Relaxed structures from a DFT study of Sn on Si's site at the coherent twin boundary on (111) in Si (Fd-3m)

They can include metastable forms, forms that only their symmetry keeps from distorting, and reference structures, such as a clean host or a free molecule. Many lattices were held, and may come from another functional. Learned potentials proposed many of the starting structures, and made any amorphous part.

A periodic cell with the fault and a point defect at one site (287 Si and 1 Sn atoms), relaxed in r2SCAN:
288
Lattice="11.54 -6.6626 0 0 13.3252 0 0 0 37.7229" pbc="T T T"
Si 5.769 -3.329 2.336
Si 9.617 -3.332 2.335
Si 3.846 -0.024 2.297
Si 7.696 -0.002 2.336
Si 1.901 3.344 2.298
Si 5.79 3.344 2.297
Si 9.614 3.33 2.336
Si 0.001 6.662 2.335
Si 3.846 6.667 2.336
Si 7.691 6.662 2.335
Si 11.536 6.661 2.336
Si 1.922 9.996 2.336
Si 3.846 2.221 2.946
Si 7.692 -4.442 3.121
Si 1.92 -1.108 3.123
Si 5.772 -1.108 3.123
Si 9.619 -1.112 3.124
Si -0.001 2.218 3.123
Si 7.692 2.218 3.123
Si 1.925 5.554 3.123
Si 5.766 5.555 3.123
Si 9.613 5.551 3.124
Si -0.001 8.884 3.121
Si 3.846 8.888 3.124
Si 11.496 -4.447 5.483
Si 5.793 -1.146 5.483
Si 9.621 -1.115 5.481
Sn 3.846 2.22 5.477
Si 7.735 2.216 5.483
Si 9.61 5.548 5.481
Si 1.904 5.589 5.483
Si 5.787 5.59 5.483
Si -0.001 8.882 5.478
Si 3.846 8.889 5.481
Si 7.692 8.882 5.479
Si 1.898 12.179 5.483
Si 3.846 -2.218 6.27
Si 7.712 -2.241 6.267
Si 1.783 1.029 6.324
Si 5.91 1.029 6.325
Si 9.642 1.102 6.267
Si 0.002 4.439 6.27
Si 7.689 4.439 6.27
Si 11.52 4.422 6.267
Si 3.846 4.603 6.325
Si 1.916 7.798 6.267
Si 5.776 7.798 6.267
Si 9.59 7.764 6.267
Si 7.695 -2.224 8.624
Si 11.536 -2.222 8.624
Si 9.618 1.106 8.624
Si 7.695 4.441 8.624
Si 11.536 4.438 8.624
Si 1.923 7.774 8.624
Si 5.768 7.774 8.624
Si 9.613 7.768 8.624
Si 3.846 11.099 8.624
Si 1.898 1.094 8.657
Si 5.794 1.094 8.657
Si 3.846 4.468 8.657
Si 5.772 -3.332 9.413
Si 9.615 -3.337 9.413
Si 3.846 -0.005 9.409
Si 7.71 -0.012 9.439
Si 1.92 3.331 9.409
Si 5.772 3.331 9.409
Si 9.617 3.326 9.413
Si 0.002 6.662 9.413
Si 3.846 6.681 9.44
Si 7.69 6.662 9.413
Si 11.522 6.65 9.439
Si 1.92 9.993 9.413
Si 5.77 -3.332 11.788
Si 9.617 -3.337 11.788
Si 3.846 -0.003 11.784
Si 7.703 -0.009 11.805
Si 1.922 3.329 11.784
Si 5.77 3.329 11.785
Si 9.615 3.326 11.788
Si 0.002 6.659 11.788
Si 3.846 6.671 11.806
Si 7.69 6.659 11.788
Si 11.529 6.654 11.805
Si 1.922 9.993 11.788
Si 7.695 -2.229 12.582
Si 1.921 1.106 12.573
Si 5.772 1.106 12.573
Si 9.622 1.108 12.582
Si -0.001 4.438 12.574
Si 3.846 4.441 12.573
Si 7.692 4.438 12.575
Si 11.537 4.434 12.582
Si 1.919 7.775 12.582
Si 5.772 7.775 12.582
Si 9.61 7.77 12.582
Si 3.846 11.102 12.574
Si 7.694 -2.227 14.933
Si 1.924 1.108 14.926
Si 5.77 1.108 14.926
Si 9.62 1.108 14.933
Si 0 4.439 14.927
Si 3.847 4.438 14.926
Si 7.693 4.439 14.927
Si 1.921 7.772 14.933
Si 5.772 7.772 14.933
Si 9.614 7.771 14.933
Si 0 11.098 14.933
Si 3.847 11.102 14.927
Si 5.77 -1.113 15.711
Si 9.617 -1.114 15.712
Si 0 2.218 15.711
Si 3.847 2.218 15.711
Si 7.693 2.218 15.711
Si 1.923 5.549 15.711
Si 5.77 5.549 15.711
Si 9.616 5.549 15.712
Si 0 8.88 15.72
Si 3.846 8.881 15.712
Si 7.693 8.88 15.72
Si 1.923 12.212 15.711
Si 5.77 -1.113 18.065
Si 9.617 -1.113 18.067
Si 0.001 2.219 18.065
Si 3.847 2.219 18.065
Si 7.693 2.219 18.065
Si 1.924 5.549 18.065
Si 5.77 5.549 18.065
Si 9.617 5.55 18.067
Si 0 8.881 18.072
Si 3.847 8.881 18.066
Si 7.694 8.881 18.072
Si 1.924 12.213 18.065
Si 3.847 -0.002 18.85
Si 7.693 -0.003 18.849
Si 1.924 3.329 18.85
Si 5.77 3.329 18.85
Si 3.847 6.66 18.849
Si 0 13.323 18.849
Si 9.618 -3.334 18.851
Si 9.616 3.329 18.851
Si 0.001 6.659 18.851
Si 7.693 6.659 18.851
Si 1.924 9.992 18.851
Si 5.769 9.992 18.851
Si 5.77 -3.332 21.205
Si 9.618 -3.333 21.205
Si 0.001 -0.001 21.204
Si 3.847 -0.001 21.204
Si 7.694 -0.001 21.204
Si 1.924 3.33 21.204
Si 5.77 3.33 21.204
Si 9.617 3.33 21.205
Si 0.001 6.661 21.205
Si 3.847 6.661 21.204
Si 7.694 6.661 21.205
Si 1.924 9.993 21.205
Si 3.847 -2.222 21.988
Si 7.694 -2.222 21.988
Si 1.924 1.109 21.988
Si 5.771 1.109 21.988
Si 9.617 1.109 21.988
Si 0.001 4.44 21.989
Si 3.847 4.44 21.988
Si 7.693 4.44 21.988
Si 1.924 7.772 21.988
Si 5.77 7.772 21.988
Si 9.617 7.771 21.988
Si 0 11.103 21.988
Si 9.617 -5.552 24.342
Si 3.847 -2.22 24.342
Si 7.694 -2.22 24.342
Si 1.924 1.111 24.342
Si 5.771 1.111 24.342
Si 9.617 1.111 24.342
Si 0.001 4.442 24.342
Si 3.847 4.442 24.342
Si 7.694 4.442 24.342
Si 1.924 7.773 24.341
Si 5.771 7.773 24.341
Si 0.001 11.105 24.342
Si 7.694 -4.442 25.124
Si 1.924 -1.11 25.125
Si 5.771 -1.11 25.125
Si 9.618 -1.11 25.125
Si 0 2.221 25.125
Si 3.847 2.221 25.126
Si 7.694 2.221 25.125
Si 1.924 5.552 25.125
Si 5.771 5.552 25.125
Si 9.617 5.552 25.125
Si 0.001 8.884 25.124
Si 3.847 8.884 25.124
Si 7.694 -4.44 27.476
Si 1.925 -1.108 27.477
Si 5.77 -1.108 27.477
Si 9.618 -1.109 27.477
Si 0.001 2.223 27.477
Si 3.847 2.223 27.478
Si 7.694 2.223 27.477
Si 1.924 5.554 27.477
Si 5.771 5.554 27.477
Si 9.617 5.554 27.477
Si 0.001 8.885 27.476
Si 3.848 8.886 27.476
Si 5.771 -3.33 28.264
Si 9.617 -3.33 28.264
Si 0.001 0.002 28.262
Si 3.847 0.002 28.265
Si 7.694 0.002 28.262
Si 1.924 3.333 28.265
Si 5.771 3.333 28.265
Si 9.618 3.333 28.263
Si 0.001 6.665 28.264
Si 3.847 6.664 28.262
Si 7.694 6.665 28.263
Si 1.924 9.996 28.263
Si 5.771 -3.329 30.637
Si 9.617 -3.329 30.637
Si 0.002 0.003 30.634
Si 3.847 0.003 30.638
Si 7.692 0.003 30.634
Si 1.924 3.334 30.638
Si 5.77 3.334 30.638
Si 9.617 3.334 30.636
Si 0 6.665 30.637
Si 3.847 6.664 30.633
Si 7.694 6.666 30.636
Si 1.923 9.996 30.636
Si 7.694 -4.439 31.425
Si 1.923 -1.108 31.423
Si 5.771 -1.108 31.423
Si 9.615 -1.107 31.42
Si 0 2.223 31.423
Si 3.847 2.223 31.427
Si 7.694 2.223 31.423
Si 1.924 5.555 31.423
Si 5.77 5.555 31.423
Si 9.619 5.556 31.42
Si 0.001 8.886 31.424
Si 3.847 8.883 31.419
Si 7.693 -4.44 33.778
Si 11.539 -4.439 33.775
Si 1.923 -1.109 33.775
Si 5.77 -1.109 33.775
Si 9.611 -1.105 33.77
Si 3.846 2.223 33.78
Si 7.694 2.223 33.775
Si 1.922 5.555 33.775
Si 5.77 5.555 33.775
Si 9.622 5.557 33.77
Si 0 8.886 33.778
Si 3.846 8.88 33.77
Si 11.533 -2.215 34.548
Si 7.7 4.448 34.548
Si 3.846 11.099 34.548
Si 9.617 -5.549 34.561
Si 7.693 -2.219 34.561
Si 1.922 1.112 34.56
Si 5.771 1.112 34.56
Si 9.616 1.113 34.561
Si 3.847 4.446 34.56
Si 1.923 7.775 34.561
Si 5.77 7.775 34.561
Si 0 11.107 34.561
Si 9.616 -5.55 36.917
Si 7.691 -2.22 36.917
Si 11.527 -2.212 36.897
Si 1.921 1.111 36.914
Si 5.77 1.111 36.914
Si 9.615 1.113 36.917
Si 3.846 4.445 36.914
Si 7.705 4.45 36.897
Si 1.921 7.773 36.917
Si 5.77 7.774 36.917
Si 0 11.105 36.917
Si 3.846 11.092 36.897
Si 5.769 -3.331 37.701
Si 9.615 -3.329 37.701
Si -0.001 0.001 37.702
Si 3.846 -0.019 37.674
Si 7.693 0.001 37.702
Si 11.538 0.002 37.701
Si 1.905 3.343 37.675
Si 5.787 3.343 37.675
Si 9.617 3.334 37.701
Si 3.846 6.665 37.702
Si 7.694 6.664 37.701
Si 1.923 9.994 37.701

A periodic cell with the fault and a point defect at one site (287 Si and 1 Sn atoms), relaxed in r2SCAN:
288
Lattice="11.54 -6.6626 0 0 13.3252 0 0 0 37.7229" pbc="T T T"
Si 9.591 -3.323 2.336
Si 3.846 -0.164 2.279
Si 0.002 0.001 2.335
Si 7.69 0.002 2.335
Si 11.521 0.018 2.336
Si 9.642 3.339 2.336
Si 1.781 3.413 2.279
Si 5.91 3.413 2.279
Si 3.846 6.659 2.335
Si 7.713 6.681 2.336
Si 1.917 9.967 2.336
Si 5.776 9.968 2.336
Si 7.693 -4.442 3.127
Si 11.497 -4.439 3.123
Si 5.788 -1.149 3.124
Si 9.611 -1.107 3.125
Sn 3.846 2.22 3.125
Si 7.736 2.225 3.124
Si 1.899 5.587 3.123
Si 5.795 5.587 3.123
Si 9.622 5.555 3.125
Si 0 8.883 3.127
Si 3.847 8.877 3.125
Si 1.904 12.175 3.124
Si 7.692 -4.441 5.485
Si 11.538 -4.437 5.483
Si 5.766 -1.112 5.484
Si 9.612 -1.107 5.482
Si 7.692 2.225 5.483
Si 1.919 5.551 5.483
Si 5.772 5.551 5.483
Si 9.619 5.555 5.482
Si -0.001 8.884 5.485
Si 3.846 8.88 5.482
Si 1.925 12.212 5.484
Si 3.844 2.221 5.658
Si 9.617 -5.551 6.27
Si 7.691 -2.219 6.27
Si 11.535 -2.218 6.269
Si 1.9 1.098 6.306
Si 5.79 1.098 6.306
Si 9.614 1.112 6.27
Si 7.696 4.444 6.269
Si 3.846 4.467 6.306
Si 1.923 7.772 6.27
Si 5.77 7.772 6.27
Si 0 11.105 6.27
Si 3.846 11.1 6.27
Si 7.693 -2.22 8.625
Si 11.537 -2.219 8.624
Si 9.615 1.11 8.625
Si 7.692 4.443 8.624
Si 11.536 4.442 8.625
Si 1.922 7.775 8.625
Si 5.768 7.775 8.625
Si 9.614 7.773 8.625
Si 3.845 11.104 8.624
Si 1.905 1.102 8.65
Si 5.783 1.102 8.65
Si 3.844 4.461 8.65
Si 5.77 -3.329 9.413
Si 9.615 -3.332 9.413
Si 3.844 -0.002 9.416
Si 7.703 -0.006 9.43
Si 1.919 3.333 9.415
Si 5.77 3.333 9.415
Si 9.614 3.331 9.412
Si -0.001 6.664 9.413
Si 3.845 6.677 9.43
Si 7.69 6.664 9.412
Si 11.526 6.656 9.43
Si 1.92 9.996 9.413
Si 5.769 -3.329 11.787
Si 9.615 -3.331 11.787
Si 3.844 0 11.789
Si 7.697 -0.002 11.799
Si 1.92 3.333 11.789
Si 5.768 3.333 11.789
Si 9.613 3.331 11.787
Si -0.001 6.664 11.787
Si 3.845 6.67 11.799
Si 7.69 6.664 11.787
Si 11.532 6.66 11.799
Si 1.92 9.996 11.787
Si 3.844 -2.221 12.575
Si 7.693 -2.223 12.579
Si 11.537 -2.22 12.575
Si 1.919 1.111 12.575
Si 5.769 1.111 12.575
Si 9.618 1.112 12.579
Si 3.844 4.444 12.575
Si 7.691 4.443 12.575
Si 11.536 4.439 12.579
Si 1.919 7.777 12.579
Si 5.77 7.777 12.579
Si 9.61 7.774 12.579
Si 9.613 -5.551 14.931
Si 3.845 -2.22 14.928
Si 7.692 -2.222 14.931
Si 11.538 -2.22 14.927
Si 1.922 1.111 14.927
Si 5.768 1.111 14.927
Si 9.617 1.112 14.931
Si 3.845 4.443 14.927
Si 7.692 4.443 14.927
Si 11.538 4.441 14.931
Si 1.921 7.775 14.931
Si 5.77 7.775 14.93
Si 7.691 -4.441 15.716
Si 11.538 -4.441 15.711
Si 1.921 -1.11 15.711
Si 5.768 -1.11 15.711
Si 9.616 -1.11 15.712
Si 3.845 2.222 15.71
Si 7.692 2.222 15.711
Si 11.538 2.222 15.716
Si 1.922 5.553 15.71
Si 5.768 5.553 15.71
Si 9.614 5.553 15.712
Si 3.845 8.885 15.712
Si 7.693 -4.441 18.069
Si 1.923 -1.11 18.065
Si 5.769 -1.11 18.065
Si 9.616 -1.11 18.066
Si -0.001 2.221 18.065
Si 3.846 2.221 18.064
Si 7.692 2.221 18.065
Si 1.923 5.553 18.065
Si 5.769 5.552 18.065
Si 9.616 5.552 18.066
Si -0.001 8.884 18.069
Si 3.846 8.884 18.066
Si 9.616 -3.331 18.85
Si -0.001 0 18.849
Si 3.846 0.001 18.848
Si 7.692 0 18.849
Si 1.923 3.332 18.848
Si 5.769 3.332 18.848
Si 9.615 3.332 18.85
Si -0.001 6.662 18.85
Si 3.846 6.663 18.849
Si 7.692 6.662 18.85
Si 1.923 9.995 18.85
Si 5.769 -3.331 18.85
Si 5.77 -3.331 21.204
Si 9.617 -3.331 21.204
Si 0 0 21.203
Si 3.847 0 21.203
Si 7.693 0 21.203
Si 1.924 3.331 21.202
Si 5.77 3.331 21.202
Si 9.617 3.331 21.204
Si 0 6.662 21.204
Si 3.847 6.662 21.203
Si 7.693 6.662 21.204
Si 1.924 9.994 21.204
Si 9.617 -5.553 21.987
Si 3.847 -2.221 21.987
Si 7.693 -2.221 21.987
Si 1.924 1.11 21.986
Si 5.77 1.11 21.987
Si 9.616 1.11 21.987
Si 0 4.441 21.987
Si 3.847 4.441 21.986
Si 7.693 4.441 21.986
Si 1.924 7.773 21.987
Si 5.77 7.773 21.987
Si 0 11.104 21.987
Si 9.618 -5.553 24.341
Si 3.848 -2.222 24.34
Si 7.694 -2.222 24.341
Si 1.925 1.11 24.34
Si 5.771 1.11 24.34
Si 9.618 1.11 24.341
Si 0.001 4.441 24.34
Si 3.848 4.441 24.34
Si 7.695 4.441 24.34
Si 1.924 7.772 24.341
Si 5.771 7.772 24.341
Si 0.001 11.104 24.341
Si 7.694 -4.443 25.124
Si 1.925 -1.111 25.123
Si 5.77 -1.111 25.123
Si 9.618 -1.111 25.124
Si 0.001 2.221 25.123
Si 3.848 2.22 25.124
Si 7.694 2.221 25.123
Si 1.924 5.551 25.123
Si 5.771 5.551 25.123
Si 9.618 5.551 25.123
Si 0.001 8.883 25.124
Si 3.848 8.883 25.124
Si 7.695 -4.443 27.476
Si 1.927 -1.112 27.475
Si 5.771 -1.112 27.475
Si 9.618 -1.111 27.476
Si 0.002 2.221 27.475
Si 3.849 2.22 27.476
Si 7.696 2.221 27.475
Si 1.925 5.551 27.475
Si 5.773 5.551 27.475
Si 9.619 5.551 27.475
Si 0.002 8.882 27.475
Si 3.849 8.882 27.475
Si 5.772 -3.333 28.263
Si 9.618 -3.332 28.263
Si 0.003 0 28.259
Si 3.849 -0.001 28.263
Si 7.694 0 28.259
Si 1.925 3.33 28.263
Si 5.772 3.33 28.263
Si 9.619 3.33 28.262
Si 0.002 6.661 28.263
Si 3.849 6.66 28.259
Si 7.696 6.661 28.262
Si 1.925 9.992 28.263
Si 5.772 -3.333 30.636
Si 9.618 -3.332 30.636
Si 0.005 0 30.63
Si 3.849 -0.001 30.636
Si 7.693 0.001 30.63
Si 1.926 3.33 30.636
Si 5.772 3.33 30.636
Si 9.62 3.33 30.635
Si 0.001 6.661 30.636
Si 3.849 6.658 30.63
Si 7.696 6.662 30.635
Si 1.926 9.992 30.636
Si 7.695 -4.443 31.424
Si 1.926 -1.112 31.422
Si 5.773 -1.112 31.422
Si 9.614 -1.109 31.416
Si 0.002 2.22 31.422
Si 3.849 2.22 31.425
Si 7.696 2.22 31.421
Si 1.926 5.551 31.422
Si 5.772 5.551 31.422
Si 9.624 5.554 31.416
Si 0.003 8.882 31.423
Si 3.849 8.877 31.416
Si 7.695 -4.443 33.776
Si 1.925 -1.112 33.774
Si 5.771 -1.112 33.774
Si 9.61 -1.107 33.766
Si 0.001 2.22 33.774
Si 3.848 2.22 33.779
Si 7.695 2.221 33.774
Si 1.924 5.551 33.774
Si 5.772 5.551 33.774
Si 9.627 5.556 33.766
Si 0.002 8.882 33.776
Si 3.848 8.872 33.766
Si 11.531 -2.216 34.541
Si 7.706 4.447 34.541
Si 3.848 11.091 34.541
Si 9.619 -5.552 34.559
Si 7.693 -2.222 34.559
Si 1.925 1.109 34.562
Si 5.772 1.109 34.562
Si 9.617 1.111 34.559
Si 3.848 4.441 34.562
Si 1.924 7.77 34.559
Si 5.772 7.77 34.559
Si 0.004 11.103 34.559
Si 9.618 -5.55 36.915
Si 7.691 -2.222 36.915
Si 11.523 -2.212 36.889
Si 1.921 1.108 36.919
Si 5.773 1.108 36.918
Si 9.617 1.112 36.915
Si 3.847 4.444 36.918
Si 7.711 4.451 36.889
Si 1.922 7.77 36.915
Si 5.773 7.771 36.915
Si 0.003 11.103 36.915
Si 3.847 11.083 36.889
Si 9.614 -3.33 37.7
Si 3.847 -0.029 37.667
Si 7.696 -0.001 37.702
Si 11.538 0.001 37.7
Si 1.899 3.345 37.667
Si 5.795 3.345 37.667
Si 9.62 3.333 37.7
Si 3.848 6.664 37.702
Si 7.698 6.663 37.7
Si 11.538 6.66 37.702
Si 1.925 9.989 37.7
Si 5.771 9.99 37.7

A periodic cell with the fault and a point defect at one site (287 Si and 1 Sn atoms), relaxed in r2SCAN:
288
Lattice="11.54 -6.6626 0 0 13.3252 0 0 0 37.7229" pbc="T T T"
Si 5.767 -3.329 2.341
Si 9.614 -3.333 2.343
Si 3.847 0.003 2.343
Si 7.694 0 2.344
Si 1.926 3.329 2.343
Si 5.774 3.333 2.341
Si 9.62 3.33 2.343
Si 0 6.658 2.341
Si 3.847 6.662 2.344
Si 7.694 6.666 2.343
Si 1.92 9.992 2.343
Si 0 0 2.518
Si 7.69 -4.44 3.129
Si 5.769 -1.109 3.13
Si 9.617 -1.112 3.13
Si 3.851 2.223 3.129
Si 7.695 2.221 3.13
Si 1.924 5.55 3.13
Si 5.772 5.553 3.13
Si 0 8.879 3.13
Si 3.845 8.884 3.13
Si 1.945 -1.123 3.168
Si 0 2.245 3.167
Si 9.596 5.54 3.168
Si 7.693 -4.442 5.486
Si 1.94 -1.121 5.513
Si 5.771 -1.112 5.487
Si 9.617 -1.11 5.487
Si 0 2.24 5.513
Si 3.847 2.221 5.486
Si 7.692 2.22 5.487
Si 9.6 5.542 5.513
Si 1.923 5.553 5.487
Si 5.769 5.551 5.487
Si 0 8.882 5.486
Si 3.848 8.883 5.487
Si 9.615 -5.552 6.274
Si 3.859 -2.228 6.289
Si 7.694 -2.221 6.271
Si 1.925 1.111 6.274
Si 5.77 1.109 6.271
Si 9.616 1.111 6.271
Si 3.846 4.442 6.271
Si 7.681 4.434 6.289
Si 0 4.455 6.289
Si 1.924 7.773 6.27
Si 5.77 7.772 6.271
Si 0 11.102 6.274
Si 9.615 -5.552 8.626
Si 3.853 -2.226 8.637
Si 7.694 -2.222 8.624
Si 1.925 1.111 8.626
Si 5.769 1.109 8.624
Si 9.616 1.11 8.624
Si 0 4.449 8.637
Si 3.846 4.441 8.624
Si 7.686 4.437 8.637
Si 1.923 7.773 8.624
Si 5.77 7.772 8.624
Si 0 11.102 8.626
Si 5.775 -3.335 9.419
Si 9.617 -3.331 9.414
Si 0 -0.001 9.41
Si 3.848 -0.001 9.414
Si 7.693 -0.001 9.412
Si 1.923 3.332 9.414
Si 5.765 3.328 9.419
Si 9.616 3.33 9.414
Si 0 6.668 9.419
Si 3.847 6.662 9.412
Si 7.692 6.661 9.414
Si 1.924 9.993 9.414
Si 5.772 -3.333 11.79
Si 9.617 -3.332 11.787
Si 0 -0.001 11.784
Si 3.847 -0.001 11.787
Si 7.693 -0.001 11.786
Si 1.923 3.331 11.787
Si 5.768 3.329 11.79
Si 9.616 3.33 11.787
Si 0 6.665 11.79
Si 3.847 6.662 11.786
Si 7.693 6.662 11.787
Si 1.924 9.993 11.787
Si 9.617 -5.553 12.572
Si 3.847 -2.222 12.573
Si 7.694 -2.221 12.575
Si 1.923 1.109 12.572
Si 5.77 1.108 12.575
Si 9.615 1.11 12.575
Si 0 4.442 12.573
Si 3.845 4.442 12.575
Si 7.693 4.44 12.573
Si 1.924 7.773 12.575
Si 5.77 7.771 12.575
Si 0 11.104 12.572
Si 9.617 -5.553 14.924
Si 3.847 -2.221 14.925
Si 7.694 -2.221 14.927
Si 1.924 1.11 14.924
Si 5.771 1.109 14.927
Si 9.616 1.11 14.927
Si 0 4.441 14.925
Si 3.847 4.442 14.927
Si 7.693 4.441 14.925
Si 1.924 7.773 14.927
Si 5.77 7.772 14.927
Si 0 11.104 14.925
Si 7.694 -4.443 15.708
Si 1.923 -1.111 15.708
Si 5.77 -1.111 15.709
Si 9.617 -1.111 15.709
Si 0 2.22 15.708
Si 3.847 2.22 15.708
Si 7.693 2.22 15.709
Si 1.923 5.552 15.709
Si 5.77 5.551 15.709
Si 9.617 5.552 15.708
Si 0 8.883 15.708
Si 3.847 8.883 15.709
Si 7.694 -4.442 18.062
Si 1.924 -1.11 18.062
Si 5.77 -1.11 18.063
Si 9.617 -1.11 18.063
Si 0 2.221 18.062
Si 3.847 2.221 18.062
Si 7.694 2.221 18.063
Si 1.924 5.552 18.063
Si 5.771 5.552 18.063
Si 9.617 5.552 18.062
Si 0 8.884 18.062
Si 3.847 8.884 18.063
Si 5.77 -3.331 18.846
Si 9.617 -3.332 18.846
Si 0 0 18.846
Si 3.847 0 18.846
Si 7.694 0 18.846
Si 1.923 3.331 18.846
Si 5.77 3.331 18.846
Si 9.617 3.331 18.846
Si 0 6.663 18.846
Si 3.847 6.663 18.846
Si 7.694 6.663 18.846
Si 1.923 9.994 18.846
Si 5.77 -3.331 21.2
Si 9.617 -3.331 21.2
Si 0 0.001 21.2
Si 3.847 0.001 21.2
Si 7.694 0.001 21.2
Si 1.924 3.332 21.2
Si 5.771 3.332 21.2
Si 9.617 3.332 21.2
Si 0 6.663 21.2
Si 3.847 6.663 21.2
Si 7.694 6.663 21.2
Si 1.924 9.995 21.2
Si 9.617 -5.552 21.984
Si 3.847 -2.22 21.984
Si 7.693 -2.221 21.983
Si 1.924 1.111 21.984
Si 5.77 1.111 21.983
Si 9.617 1.111 21.983
Si 0 4.442 21.984
Si 3.847 4.442 21.983
Si 7.694 4.442 21.984
Si 1.923 7.773 21.983
Si 5.77 7.774 21.983
Si 0 11.105 21.984
Si 9.617 -5.551 24.338
Si 3.847 -2.219 24.338
Si 7.693 -2.22 24.337
Si 1.924 1.112 24.338
Si 5.77 1.112 24.337
Si 9.618 1.111 24.337
Si 0 4.442 24.338
Si 3.848 4.442 24.337
Si 7.694 4.443 24.338
Si 1.923 7.774 24.337
Si 5.77 7.775 24.337
Si 0 11.105 24.338
Si 7.693 -4.441 25.121
Si 1.923 -1.109 25.122
Si 5.77 -1.109 25.119
Si 9.616 -1.11 25.119
Si 0 2.221 25.122
Si 3.847 2.222 25.121
Si 7.695 2.221 25.119
Si 1.925 5.553 25.119
Si 5.77 5.554 25.119
Si 9.617 5.553 25.122
Si 0 8.884 25.121
Si 3.846 8.884 25.119
Si 7.693 -4.44 27.474
Si 1.923 -1.108 27.474
Si 5.77 -1.107 27.471
Si 9.616 -1.11 27.471
Si 0.001 2.221 27.474
Si 3.848 2.223 27.474
Si 7.696 2.222 27.471
Si 1.926 5.552 27.471
Si 5.771 5.556 27.471
Si 9.618 5.554 27.474
Si 0.001 8.884 27.474
Si 3.845 8.884 27.471
Si 5.767 -3.328 28.254
Si 9.617 -3.33 28.26
Si 0 0.001 28.265
Si 3.847 0.001 28.26
Si 7.694 0.001 28.261
Si 1.924 3.332 28.26
Si 5.774 3.335 28.254
Si 9.617 3.333 28.26
Si 0 6.66 28.254
Si 3.847 6.664 28.261
Si 7.694 6.664 28.26
Si 1.924 9.995 28.26
Si 5.762 -3.325 30.624
Si 9.616 -3.331 30.634
Si 0.001 0.001 30.639
Si 3.847 0.002 30.634
Si 7.694 0.001 30.635
Si 1.925 3.332 30.634
Si 5.779 3.337 30.624
Si 9.618 3.332 30.633
Si 0 6.654 30.624
Si 3.847 6.664 30.635
Si 7.694 6.665 30.633
Si 1.923 9.994 30.634
Si 7.683 -4.434 31.405
Si 1.925 -1.11 31.426
Si 5.769 -1.108 31.422
Si 9.617 -1.111 31.422
Si 0.001 2.223 31.425
Si 3.859 2.229 31.405
Si 7.696 2.223 31.422
Si 1.925 5.552 31.422
Si 5.772 5.555 31.422
Si 9.616 5.553 31.425
Si 0.001 8.872 31.405
Si 3.845 8.885 31.422
Si 7.676 -4.431 33.75
Si 1.927 -1.112 33.78
Si 5.77 -1.107 33.776
Si 9.615 -1.111 33.776
Si 0 2.225 33.78
Si 3.864 2.231 33.75
Si 7.696 2.22 33.776
Si 1.926 5.552 33.776
Si 5.77 5.555 33.776
Si 9.614 5.551 33.78
Si 0 8.864 33.75
Si 3.845 8.883 33.776
Si 9.593 -5.537 34.528
Si 1.948 1.125 34.528
Si 0.001 11.077 34.528
Si 3.85 -2.222 34.562
Si 7.691 -2.219 34.561
Si 5.773 1.113 34.561
Si 9.617 1.108 34.561
Si 0 4.445 34.562
Si 3.85 4.444 34.561
Si 7.691 4.441 34.562
Si 1.924 7.771 34.561
Si 5.768 7.776 34.561
Si 9.476 -5.471 36.863
Si 3.844 -2.219 36.918
Si 7.674 -2.202 36.92
Si 5.796 1.118 36.92
Si 9.61 1.084 36.92
Si 2.064 1.192 36.862
Si 0 4.439 36.918
Si 7.697 4.444 36.918
Si 3.866 4.46 36.92
Si 1.93 7.747 36.92
Si 5.744 7.78 36.92
Si 0 10.942 36.863
Si 5.765 -3.328 37.707
Si 9.593 -3.296 37.706
Sn 0 0 37.709
Si 3.89 0.004 37.706
Si 7.694 0 37.709
Si 5.776 3.335 37.707
Si 9.599 3.293 37.706
Si 1.948 3.367 37.706
Si 0 6.657 37.707
Si 3.847 6.663 37.709
Si 7.651 6.666 37.706
Si 1.942 9.956 37.706
